Relaxed structures: P-31m CdAs2O6(10-11) on F-43m GaAs(110)

3 cells of CdAs2O6(10-11) on 4 of GaAs(110), with [2-1-1-3] along [1-1-2]; the film is strained by +1.4% and −4.8% in the plane and +2.0% along its normal. The learned potential PET-MAD placed the film on the substrate, for up to three pairs of terminations. DFT then relaxed up to 6 Å on each side of the interface, with the rest of the substrate held and the rest of the film rigid, and the same atoms of each slab alone.

The strained slab of P-31m CdAs2O6(10-11) alone (36 As, 18 Cd and 108 O atoms), relaxed in r2SCAN+rVV10:
162
Lattice="3.9949 5.6497 0 -11.9848 5.6497 0 0 0 32" pbc="T T F"
O -2.513 2.41 6.913
O 0.088 3.036 6.886
O -9.233 4.913 6.876
O -5.185 6.174 6.907
O -2.578 6.803 6.888
O -7.839 9.933 6.905
As -1.484 3.57 7.563
O -0.636 5.286 7.566
As -10.805 5.445 7.56
O -9.964 7.166 7.564
As -4.152 7.332 7.561
O -3.303 9.046 7.568
Cd -5.064 4.15 7.888
Cd 1.599 6.035 7.892
Cd -7.729 7.912 7.893
O -0.135 0.791 8.256
O -2.805 4.561 8.253
O -5.471 8.319 8.259
As 0.744 2.416 8.431
As -8.58 4.295 8.426
As -1.917 6.181 8.429
O 1.77 3.9 8.812
O -7.549 5.774 8.812
O -0.889 7.665 8.813
O -0.845 3.046 9.129
O -10.171 4.922 9.126
O -3.506 6.812 9.125
O -5.49 4.715 10.064
O 1.161 6.598 10.065
O -8.156 8.486 10.064
O 1.249 2.007 10.158
O -8.065 3.897 10.154
O -1.41 5.776 10.155
As 2.233 3.485 10.56
As -7.086 5.372 10.56
As -0.429 7.252 10.562
O -3.606 3.219 10.859
O 3.052 5.099 10.86
O -6.267 6.988 10.863
Cd -1.381 3.788 11.199
Cd -10.703 5.669 11.198
Cd -4.041 7.556 11.198
O 0.869 4.294 11.398
O -8.453 6.175 11.4
O -1.793 8.064 11.396
As -4.971 4.031 11.695
As 1.684 5.914 11.692
As -7.638 7.799 11.692
O -1.272 1.722 12.097
O -3.93 5.488 12.096
O -6.594 9.253 12.097
O -6.562 4.688 12.208
O 0.097 6.571 12.208
O -9.225 8.454 12.208
O -1.891 4.42 13.305
O -11.212 6.303 13.305
O -4.554 8.186 13.305
O -4.503 3.611 13.416
O 2.155 5.495 13.416
O -7.167 7.378 13.416
As -0.82 1.311 13.819
As -3.483 5.078 13.819
As -6.147 8.844 13.819
O 0.002 2.93 14.111
O -9.319 4.813 14.111
O -2.661 6.697 14.111
Cd 2.233 3.471 14.378
Cd -7.088 5.354 14.378
Cd -0.43 7.237 14.378
O -2.194 2.127 14.649
O -4.857 5.893 14.649
O -7.52 9.66 14.649
As -1.372 3.748 14.937
As -10.694 5.631 14.937
As -4.036 7.514 14.937
O -7.006 3.329 15.337
O -0.347 5.212 15.337
O -9.669 7.096 15.337
O -0.302 0.64 15.452
O -2.965 4.407 15.452
O -5.628 8.173 15.452
O 1.706 4.138 16.549
O -7.615 6.021 16.549
O -0.957 7.904 16.549
O -0.907 3.33 16.66
O -10.228 5.213 16.66
O -3.57 7.096 16.66
As 0.113 4.796 17.063
As -9.208 6.679 17.063
As -2.55 8.563 17.063
O -5.723 4.532 17.355
O 0.936 6.415 17.355
O -8.386 8.298 17.355
Cd -0.828 1.306 17.623
Cd -3.491 5.073 17.623
Cd -6.155 8.839 17.623
O -1.26 5.612 17.893
O -10.582 7.495 17.893
O -3.923 9.378 17.893
As 2.224 3.466 18.181
As -7.097 5.349 18.181
As -0.439 7.232 18.181
O -3.409 3.048 18.581
O 3.249 4.931 18.581
O -6.072 6.814 18.581
O 0.632 4.125 18.696
O -8.69 6.008 18.696
O -2.031 7.891 18.696
O -1.355 1.973 19.793
O -4.019 5.74 19.793
O -6.682 9.506 19.793
O -6.631 4.931 19.905
O 0.027 6.815 19.905
O -9.295 8.698 19.905
As -2.942 2.63 20.305
As -5.605 6.397 20.305
As -8.269 10.163 20.305
O -2.126 4.253 20.601
O -11.447 6.136 20.601
O -4.789 8.019 20.601
Cd 0.117 4.758 20.81
Cd -9.204 6.641 20.81
Cd -2.546 8.524 20.81
O -4.315 3.443 21.13
O 2.343 5.326 21.13
O -6.978 7.21 21.13
As -0.832 1.294 21.439
As -3.495 5.061 21.439
As -6.158 8.827 21.439
O 0.146 2.771 21.849
O -9.176 4.654 21.849
O -2.518 6.537 21.849
O -2.426 1.95 21.941
O -5.09 5.716 21.941
O -7.753 9.483 21.941
O -7.083 3.611 22.884
O -0.424 5.494 22.884
O -9.746 7.377 22.884
O -0.37 0.871 23.18
O -3.034 4.638 23.18
O -5.697 8.404 23.18
As 0.648 2.358 23.574
As -8.673 4.242 23.574
As -2.015 6.125 23.574
O 1.533 3.982 23.765
O -7.788 5.865 23.765
O -1.13 7.748 23.765
Cd -2.874 2.512 24.114
Cd -5.537 6.278 24.114
Cd -8.2 10.045 24.114
As -6.449 3.089 24.448
O -0.638 3.254 24.433
As 0.209 4.973 24.448
O -9.96 5.137 24.433
As -9.113 6.856 24.448
O -3.301 7.02 24.433
O -5.428 4.258 25.106
O -1.368 5.497 25.128
O 1.23 6.141 25.106
O -10.69 7.38 25.128
O -8.091 8.025 25.106
O -4.031 9.263 25.128
